Relaxed point defects in Cd3ZnTe4 (I-42m)

Each is one defect in a periodic cell, named by the atoms that it adds and removes. Nearby atoms may have rearranged, and its site needn't be the most stable one. Unless it was free, the lattice is the bulk crystal's, which may come from another functional.

Ag in place of one Zn atom (AgCd48Te64Zn15, charge -1), relaxed in r2SCAN+rVV10:
128
Lattice="0 -12.8172 -12.7899 -12.8172 0 -12.7899 12.8172 0 -12.7899" pbc="T T T"
Cd 0.002 -12.812 -38.336
Te 1.589 -11.225 -33.567
Zn -6.378 -12.813 -31.98
Ag 0.017 -12.815 -31.981
Zn 0.01 -6.429 -31.975
Cd -3.186 -9.613 -31.924
Te 4.892 -11.292 -30.436
Te -1.563 -11.248 -30.379
Te 1.53 -7.936 -30.431
Cd -9.604 -12.812 -28.772
Cd -3.208 -12.784 -28.761
Cd -6.397 -9.609 -28.78
Cd -0.026 -9.61 -28.758
Cd 6.407 -9.616 -28.779
Cd -3.201 -6.418 -28.777
Cd 3.201 -6.416 -28.777
Cd 0.001 -3.208 -28.771
Te -4.747 -11.134 -27.087
Te 1.696 -11.137 -27.119
Te 8.091 -11.132 -27.111
Te -1.675 -8.069 -27.084
Te 4.736 -8.085 -27.109
Te 1.687 -4.729 -27.111
Cd 0.009 -12.815 -25.597
Cd 6.415 -12.806 -25.567
Zn -3.206 -9.609 -25.579
Zn 3.205 -9.619 -25.589
Cd -6.407 -6.409 -25.573
Cd 0.014 -6.408 -25.569
Cd 6.413 -6.407 -25.57
Te -8.071 -11.126 -24.077
Te -1.678 -11.133 -24.054
Te -1.682 -4.741 -24.075
Te 4.727 -4.724 -24.05
Te 4.731 -11.126 -24.045
Te 11.132 -11.121 -24.041
Te -4.723 -8.093 -24.041
Te 1.694 -8.095 -24.049
Te 8.097 -8.093 -24.05
Te 1.694 -1.687 -24.043
Cd -9.606 -12.777 -22.39
Cd -3.207 -12.814 -22.386
Cd -12.779 -9.6 -22.389
Cd -6.415 -9.611 -22.378
Cd 0 -9.605 -22.383
Cd 6.425 -9.621 -22.368
Cd -9.612 -6.417 -22.377
Cd -3.201 -6.4 -22.382
Cd 3.2 -6.4 -22.374
Cd 9.622 -6.417 -22.372
Cd -6.402 -3.202 -22.381
Cd -0.028 -3.207 -22.389
Cd 6.398 -3.194 -22.37
Cd -3.206 -0.029 -22.389
Te -1.575 -1.577 -20.776
Te -4.885 -11.294 -20.717
Te 1.53 -11.289 -20.718
Te 7.952 -11.284 -20.721
Te -7.919 -7.92 -20.712
Te -1.522 -7.926 -20.714
Te 4.887 -7.932 -20.724
Te 11.295 -7.937 -20.721
Te -4.898 -4.898 -20.718
Te 1.533 -4.875 -20.726
Te 7.935 -4.882 -20.725
Te 4.874 -1.526 -20.723
Zn 0.002 -12.816 -19.189
Cd -9.608 -9.613 -19.203
Cd -3.208 -9.607 -19.18
Cd 3.211 -9.604 -19.174
Zn -6.407 -6.409 -19.182
Zn -0.001 -6.38 -19.188
Zn 6.412 -6.409 -19.195
Cd -9.602 -3.205 -19.177
Cd -3.206 -3.199 -19.224
Cd 9.611 -3.21 -19.175
Zn 6.391 -0.001 -19.192
Cd 3.202 -3.202 -19.142
Te -1.519 -11.295 -17.654
Te 4.898 -11.298 -17.659
Te 1.516 -7.918 -17.659
Te 7.919 -7.914 -17.659
Te -1.525 -4.873 -17.652
Te 4.906 -4.904 -17.66
Te 11.305 -4.895 -17.657
Te 7.926 -1.517 -17.658
Te -4.886 -7.924 -17.648
Te -7.924 -4.89 -17.647
Te 1.584 -1.573 -17.59
Te -4.876 -1.524 -17.65
Cd 0.004 -9.604 -15.984
Cd -3.191 -6.392 -15.995
Cd 3.206 -6.397 -15.99
Cd -6.395 -3.193 -15.994
Cd 0.032 -3.205 -15.98
Cd 6.408 -3.211 -15.993
Cd 3.23 -0.04 -15.973
Cd 9.609 -0.001 -15.981
Te 1.681 -11.136 -14.32
Te -1.682 -8.082 -14.325
Te 4.734 -8.083 -14.336
Te -4.728 -4.729 -14.321
Te 1.681 -4.745 -14.3
Te 8.091 -4.733 -14.33
Te -8.083 -1.682 -14.324
Te -1.681 -1.683 -14.324
Te 4.761 -1.686 -14.292
Te 11.142 -1.676 -14.317
Zn -3.195 -9.615 -12.789
Zn 3.214 -9.604 -12.802
Cd -0.006 -6.405 -12.784
Zn -9.614 -3.198 -12.789
Zn -3.199 -3.199 -12.798
Zn 3.211 -3.211 -12.79
Zn 9.612 -3.208 -12.797
Cd -6.407 -0.006 -12.781
Te 1.691 -8.071 -11.29
Te -1.688 -4.725 -11.257
Te -4.724 -1.69 -11.257
Te 1.689 -1.685 -11.262
Te 8.08 -1.686 -11.282
Te 4.725 -4.727 -11.25
Cd 0.005 -3.209 -9.592
Cd 3.213 0 -9.594
Te 1.53 -4.885 -7.922
Te -1.524 -1.525 -7.928
Te 4.894 -1.519 -7.924
Te 1.524 -1.519 -4.863

Ag in place of one Zn atom (AgCd48Te64Zn15, charge +1), relaxed in r2SCAN+rVV10:
128
Lattice="0 -12.8172 -12.7899 -12.8172 0 -12.7899 12.8172 0 -12.7899" pbc="T T T"
Te 1.57 -11.248 -33.599
Ag 0.005 -12.802 -31.974
Cd 3.201 -9.618 -31.975
Cd -3.195 -9.61 -31.929
Te 4.877 -11.3 -30.452
Te -1.567 -11.245 -30.381
Te 1.519 -7.943 -30.448
Cd 3.203 -6.412 -28.778
Cd -3.216 -12.794 -28.741
Cd -0.017 -9.598 -28.74
Te -4.746 -11.122 -27.094
Te 1.689 -11.134 -27.119
Te 8.089 -11.13 -27.126
Te -1.688 -8.065 -27.092
Te 4.731 -8.086 -27.119
Te 1.684 -4.726 -27.125
Cd 0.005 -12.813 -25.581
Cd 6.411 -12.798 -25.571
Zn -3.205 -9.607 -25.575
Zn 3.206 -9.611 -25.58
Cd 0.016 -6.401 -25.568
Cd 6.409 -6.404 -25.567
Te -8.073 -11.112 -24.082
Te -1.681 -11.131 -24.057
Te 11.133 -11.121 -24.07
Te -4.728 -8.082 -24.051
Te 1.69 -8.089 -24.051
Te 8.096 -8.089 -24.058
Te -1.694 -4.731 -24.075
Te 4.724 -4.719 -24.058
Te 1.69 -1.681 -24.07
Te 4.728 -11.124 -24.049
Cd -9.594 -12.796 -22.418
Cd -3.202 -12.814 -22.385
Cd 3.205 -12.814 -22.385
Cd -6.404 -9.61 -22.381
Cd 0 -9.609 -22.383
Cd 6.42 -9.61 -22.37
Cd -3.2 -6.406 -22.384
Cd 3.2 -6.392 -22.373
Cd 9.618 -6.417 -22.37
Cd -0.011 -3.203 -22.407
Cd 6.399 -3.197 -22.371
Te -1.562 -1.546 -20.806
Te -4.886 -11.291 -20.725
Te 1.526 -11.288 -20.724
Te 7.954 -11.284 -20.725
Te -7.928 -7.926 -20.722
Te -1.521 -7.923 -20.723
Te 4.885 -7.926 -20.728
Te 11.299 -7.942 -20.722
Te -4.889 -4.885 -20.726
Te 1.522 -4.861 -20.729
Te 7.935 -4.881 -20.728
Te 4.87 -1.516 -20.731
Zn 0.002 -12.814 -19.193
Zn 6.429 -12.805 -19.2
Cd -3.201 -9.61 -19.188
Cd 3.207 -9.604 -19.181
Zn -12.814 -6.418 -19.19
Zn -6.408 -6.405 -19.178
Zn 0.003 -6.383 -19.196
Zn 6.41 -6.404 -19.195
Cd -3.201 -3.185 -19.199
Cd 3.2 -3.191 -19.153
Cd 9.614 -3.204 -19.18
Te -1.52 -11.293 -17.666
Te 4.895 -11.293 -17.67
Te -4.884 -7.926 -17.664
Te 1.518 -7.916 -17.67
Te 7.92 -7.912 -17.665
Te -7.93 -4.883 -17.662
Te -1.518 -4.86 -17.668
Te 4.899 -4.892 -17.672
Te 11.302 -4.89 -17.666
Te -4.872 -1.509 -17.662
Te 7.926 -1.515 -17.669
Te 1.572 -1.558 -17.601
Cd -3.208 -12.815 -15.996
Cd 3.211 -12.81 -15.996
Cd -6.413 -9.611 -15.993
Cd 0.002 -9.602 -16
Cd 6.419 -9.608 -16.001
Cd -3.198 -6.391 -15.995
Cd 3.206 -6.392 -16.003
Cd 9.615 -6.412 -15.997
Cd -6.401 -3.196 -15.992
Cd 0.02 -3.206 -15.964
Cd 6.403 -3.203 -16.003
Cd 3.224 -0.023 -15.956
Te 1.684 -11.128 -14.338
Te -1.681 -8.08 -14.34
Te 4.736 -8.075 -14.347
Te -4.727 -4.724 -14.329
Te 1.688 -4.74 -14.309
Te 8.087 -4.728 -14.341
Te -8.085 -1.678 -14.336
Te -1.681 -1.68 -14.325
Te 4.753 -1.69 -14.303
Te 11.14 -1.674 -14.337
Cd 0.003 -12.809 -12.79
Zn -3.204 -9.604 -12.802
Zn 3.215 -9.598 -12.819
Cd -0.014 -6.404 -12.783
Cd 6.411 -6.404 -12.795
Zn -9.609 -3.202 -12.8
Zn -3.203 -3.202 -12.789
Zn 3.207 -3.205 -12.787
Zn 9.612 -3.204 -12.816
Cd -6.406 -0.01 -12.782
Te 1.699 -8.072 -11.289
Te -1.686 -4.723 -11.258
Te 4.732 -4.729 -11.262
Te -4.724 -1.686 -11.26
Te 1.685 -1.682 -11.266
Te 8.08 -1.693 -11.288
Cd 0.013 -9.593 -9.617
Cd 3.203 -6.403 -9.592
Cd 0.002 -3.202 -9.591
Cd 6.404 -3.196 -9.594
Cd 9.598 0 -9.624
Te 1.527 -4.884 -7.931
Te -1.523 -1.521 -7.934
Te 4.891 -1.516 -7.932
Cd 3.206 -3.196 -6.394
Zn -6.421 -0.001 -6.408
Te 1.523 -1.516 -4.873
Cd 0 -3.203 -3.206

Ag in place of one Zn atom (AgCd48Te64Zn15, atomic moments summing to 0.7 μB), relaxed in r2SCAN+rVV10:
128
Lattice="0 -12.8172 -12.7899 -12.8172 0 -12.7899 12.8172 0 -12.7899" pbc="T T T"
Cd 0.002 -12.81 -38.358
Te 1.571 -11.245 -33.591
Zn -6.385 -12.805 -31.983
Ag 0.01 -12.811 -31.976
Cd -3.189 -9.611 -31.935
Te 4.888 -11.298 -30.443
Te -1.572 -11.24 -30.386
Te 1.521 -7.934 -30.439
Cd 6.408 -9.613 -28.776
Cd 3.203 -6.411 -28.773
Cd -3.214 -12.787 -28.747
Cd -0.022 -9.6 -28.75
Te -4.753 -11.126 -27.09
Te 1.696 -11.129 -27.118
Te 8.093 -11.133 -27.117
Te -1.681 -8.063 -27.088
Te 4.734 -8.085 -27.112
Te 1.684 -4.723 -27.117
Cd 0.009 -12.811 -25.59
Cd 6.414 -12.8 -25.571
Zn -3.204 -9.609 -25.581
Zn 3.208 -9.612 -25.581
Cd 0.017 -6.404 -25.572
Cd 6.411 -6.405 -25.568
Te -8.078 -11.119 -24.079
Te -1.68 -11.13 -24.055
Te 11.133 -11.124 -24.055
Te 8.095 -8.09 -24.051
Te -1.69 -4.734 -24.077
Te 4.725 -4.721 -24.052
Te 1.689 -1.682 -24.056
Te 4.734 -11.124 -24.046
Te -4.725 -8.089 -24.049
Te 1.692 -8.089 -24.049
Cd -9.597 -12.793 -22.407
Cd -3.204 -12.815 -22.387
Cd 3.211 -12.811 -22.385
Cd -6.407 -9.615 -22.382
Cd 0.003 -9.606 -22.383
Cd 6.423 -9.614 -22.369
Cd -3.197 -6.406 -22.385
Cd 3.202 -6.398 -22.375
Cd 9.617 -6.414 -22.372
Cd -0.016 -3.209 -22.405
Cd 6.401 -3.198 -22.372
Te -1.563 -1.556 -20.8
Te -4.884 -11.292 -20.719
Te 1.53 -11.287 -20.72
Te 7.953 -11.282 -20.722
Te -7.925 -7.924 -20.717
Te -1.519 -7.924 -20.716
Te 4.888 -7.928 -20.727
Te 11.295 -7.939 -20.721
Te -4.895 -4.89 -20.724
Te 1.53 -4.867 -20.728
Te 7.934 -4.881 -20.725
Te 4.874 -1.523 -20.726
Zn 0.002 -12.814 -19.193
Cd -9.614 -9.616 -19.188
Cd -3.201 -9.61 -19.183
Cd 3.21 -9.601 -19.18
Zn -12.814 -6.418 -19.19
Zn -6.408 -6.407 -19.176
Zn 0.004 -6.381 -19.191
Zn 6.412 -6.407 -19.196
Cd -3.207 -3.193 -19.206
Cd 3.203 -3.198 -19.157
Cd 9.611 -3.207 -19.181
Zn 6.398 -0.003 -19.195
Te -1.518 -11.295 -17.658
Te 4.896 -11.292 -17.664
Te -4.883 -7.926 -17.654
Te 1.519 -7.916 -17.663
Te 7.923 -7.913 -17.666
Te -7.928 -4.883 -17.653
Te -1.519 -4.868 -17.657
Te 4.902 -4.897 -17.67
Te 11.302 -4.891 -17.661
Te -4.877 -1.513 -17.652
Te 7.927 -1.518 -17.663
Te 1.586 -1.574 -17.601
Cd 3.213 -12.81 -15.991
Cd 0.004 -9.602 -15.993
Cd 6.42 -9.605 -16.002
Cd -3.193 -6.392 -15.991
Cd 3.208 -6.394 -16.002
Cd 9.614 -6.415 -15.997
Cd -6.399 -3.193 -15.989
Cd 0.025 -3.206 -15.968
Cd 6.404 -3.209 -16.004
Cd 3.229 -0.03 -15.963
Te 1.682 -11.132 -14.33
Te -1.679 -8.083 -14.33
Te 4.736 -8.078 -14.345
Te -4.728 -4.726 -14.324
Te 1.685 -4.746 -14.306
Te 8.088 -4.731 -14.341
Te -8.086 -1.677 -14.328
Te -1.684 -1.683 -14.321
Te 4.761 -1.688 -14.298
Te 11.141 -1.674 -14.326
Zn -3.202 -9.608 -12.794
Zn 3.215 -9.601 -12.816
Cd -0.011 -6.404 -12.785
Cd 6.411 -6.406 -12.794
Zn -9.61 -3.199 -12.794
Zn -3.204 -3.202 -12.79
Zn 3.207 -3.205 -12.793
Zn 9.61 -3.206 -12.813
Cd -6.408 -0.008 -12.782
Te 1.695 -8.076 -11.29
Te -1.688 -4.725 -11.256
Te 4.727 -4.725 -11.26
Te -4.727 -1.687 -11.257
Te 1.689 -1.681 -11.263
Te 8.084 -1.689 -11.285
Cd 0.019 -9.593 -9.614
Cd 3.201 -6.405 -9.592
Cd 0.002 -3.203 -9.594
Cd 6.405 -3.193 -9.596
Cd 9.601 -0.01 -9.615
Te 1.528 -4.881 -7.925
Te -1.524 -1.524 -7.931
Te 4.894 -1.514 -7.926
Cd 3.209 -3.196 -6.391
Te 1.522 -1.515 -4.866
Cd 0 -3.204 -3.2
Cd -3.207 0 -3.2
